Relaxed surfaces of Pt4Cu5 (I4/mmm)

Miller indices refer to the conventional cell with roughly a = 8.0 Å, c = 3.8 Å. A slab's termination, or an adsorbate's site, needn't be the most stable one. Unless it was free, the lattice is the bulk crystal's, which may come from another functional.

A (301) slab (20 Cu and 16 Pt atoms), relaxed in RPBE:
36
Lattice="8.075 0 0 4.0375 7.0682 0 0 0 20.9757" pbc="T T F"
Pt 1.397 0.723 7.189
Pt 6.678 0.723 7.189
Cu 4.038 0.777 7.166
Cu 2.71 3.086 7.18
Cu 5.365 3.086 7.18
Pt 8.075 3.094 7.186
Pt 4.038 5.39 7.237
Cu 6.712 5.452 7.196
Cu 9.438 5.452 7.196
Cu 2.71 1.561 9.338
Cu 5.365 1.561 9.338
Cu 4.038 3.896 9.349
Pt 8.075 6.317 9.301
Pt 6.651 3.908 9.409
Pt 9.499 3.908 9.409
Cu 5.357 6.242 9.409
Cu 10.793 6.242 9.409
Pt 8.075 1.492 9.508
Pt 4.038 2.402 11.468
Cu 6.747 2.333 11.638
Cu 9.403 2.333 11.638
Cu 2.718 4.72 11.567
Cu 5.357 4.72 11.567
Cu 4.038 7.066 11.626
Pt 6.651 7.054 11.566
Pt 9.499 7.054 11.566
Pt 8.075 4.645 11.675
Pt 4.038 5.571 13.739
Cu 1.327 0.808 13.795
Pt 4.038 0.8 13.79
Cu 6.748 0.808 13.795
Cu 8.075 3.117 13.81
Pt 2.641 3.171 13.786
Pt 5.434 3.171 13.786
Cu 6.712 5.51 13.779
Cu 9.438 5.51 13.779

A (301) slab with C added as an adsorbate (1 C, 20 Cu and 16 Pt atoms), relaxed in RPBE with the first 18 atoms held:
37
Lattice="8.075 0 0 4.0375 7.0682 0 0 0 20.9757" pbc="T T F"
Pt 1.397 0.723 5.939
Pt 6.678 0.723 5.939
Cu 4.038 0.777 5.916
Cu 2.71 3.086 5.93
Cu 5.365 3.086 5.93
Pt 8.075 3.094 5.936
Cu 6.712 5.452 5.946
Cu 9.438 5.452 5.946
Pt 4.038 5.39 5.987
Cu 2.71 1.561 8.088
Cu 5.365 1.561 8.088
Cu 4.038 3.896 8.099
Pt 8.075 6.317 8.051
Pt 6.651 3.908 8.159
Pt 9.499 3.908 8.159
Cu 5.357 6.242 8.159
Cu 10.793 6.242 8.159
Pt 8.075 1.492 8.258
Pt 4.038 2.413 10.193
Pt 2.619 0.003 10.329
Pt 5.456 0.003 10.329
Cu 2.714 4.717 10.323
Cu 5.361 4.717 10.323
Cu 0 0.001 10.354
Cu 6.743 2.344 10.388
Cu 9.407 2.344 10.388
Pt 8.075 4.646 10.464
Cu 1.298 0.819 12.517
Cu 6.777 0.819 12.517
Pt 4.038 5.618 12.467
Pt 4.038 0.698 12.604
Cu 8.075 3.102 12.592
Pt 2.555 3.227 12.607
Pt 5.52 3.227 12.607
Cu 6.695 5.529 12.557
Cu 9.455 5.529 12.557
C 4.038 2.384 13.502

A (301) slab with C added as an adsorbate (1 C, 20 Cu and 16 Pt atoms), relaxed in RPBE with the first 18 atoms held:
37
Lattice="8.075 0 0 4.0375 7.0682 0 0 0 20.9757" pbc="T T F"
Pt 1.397 0.723 5.939
Pt 6.678 0.723 5.939
Cu 4.038 0.777 5.916
Cu 2.71 3.086 5.93
Cu 5.365 3.086 5.93
Pt 8.075 3.094 5.936
Cu 6.712 5.452 5.946
Cu 9.438 5.452 5.946
Pt 4.038 5.39 5.987
Cu 2.71 1.561 8.088
Cu 5.365 1.561 8.088
Cu 4.038 3.896 8.099
Pt 8.075 6.317 8.051
Pt 6.651 3.908 8.159
Pt 9.499 3.908 8.159
Cu 5.357 6.242 8.159
Cu 10.793 6.242 8.159
Pt 8.075 1.492 8.258
Pt 4.038 2.429 10.213
Pt 2.6 0.015 10.322
Pt 5.475 0.015 10.322
Cu 2.723 4.736 10.329
Cu 5.352 4.736 10.329
Cu 8.075 0.004 10.381
Cu 6.744 2.359 10.389
Cu 9.406 2.359 10.389
Pt 8.075 4.661 10.421
Pt 4.038 0.788 12.522
Cu 6.736 5.552 12.513
Cu 9.414 5.552 12.513
Cu 1.336 0.861 12.557
Cu 6.739 0.861 12.557
Pt 2.568 3.172 12.642
Pt 5.507 3.172 12.642
Cu 8.075 3.157 12.573
Pt 4.038 5.713 12.62
C 4.038 4.023 13.544

A (301) slab with CH3 added as an adsorbate (1 C, 20 Cu, 3 H and 16 Pt atoms), relaxed in RPBE with the first 18 atoms held:
40
Lattice="8.075 0 0 4.0375 7.0682 0 0 0 20.9757" pbc="T T F"
Pt 1.397 0.723 5.939
Pt 6.678 0.723 5.939
Cu 4.038 0.777 5.916
Cu 2.71 3.086 5.93
Cu 5.365 3.086 5.93
Pt 8.075 3.094 5.936
Cu 6.712 5.452 5.946
Cu 9.438 5.452 5.946
Pt 4.038 5.39 5.987
Cu 2.71 1.561 8.088
Cu 5.365 1.561 8.088
Cu 4.038 3.896 8.099
Pt 8.075 6.317 8.051
Pt 6.651 3.908 8.159
Pt 9.499 3.908 8.159
Cu 5.357 6.242 8.159
Cu 10.793 6.242 8.159
Pt 8.075 1.492 8.258
Pt 4.037 2.379 10.24
Pt 2.63 0 10.327
Pt 5.445 -0.001 10.328
Cu 2.721 4.72 10.311
Cu 5.354 4.72 10.311
Cu 6.747 2.338 10.377
Cu 9.403 2.338 10.377
Pt 8.075 4.655 10.421
Cu 4.038 7.064 10.371
Cu 1.32 0.815 12.522
Cu 6.756 0.816 12.52
Cu 8.074 3.12 12.549
Pt 2.636 3.18 12.525
Pt 5.437 3.179 12.525
Cu 6.701 5.501 12.512
Cu 9.448 5.501 12.513
Pt 4.037 5.574 12.489
Pt 4.038 0.779 12.72
C 4.044 0.699 14.813
H 3.166 0.135 15.153
H 4.961 0.202 15.152
H 4.006 1.722 15.205
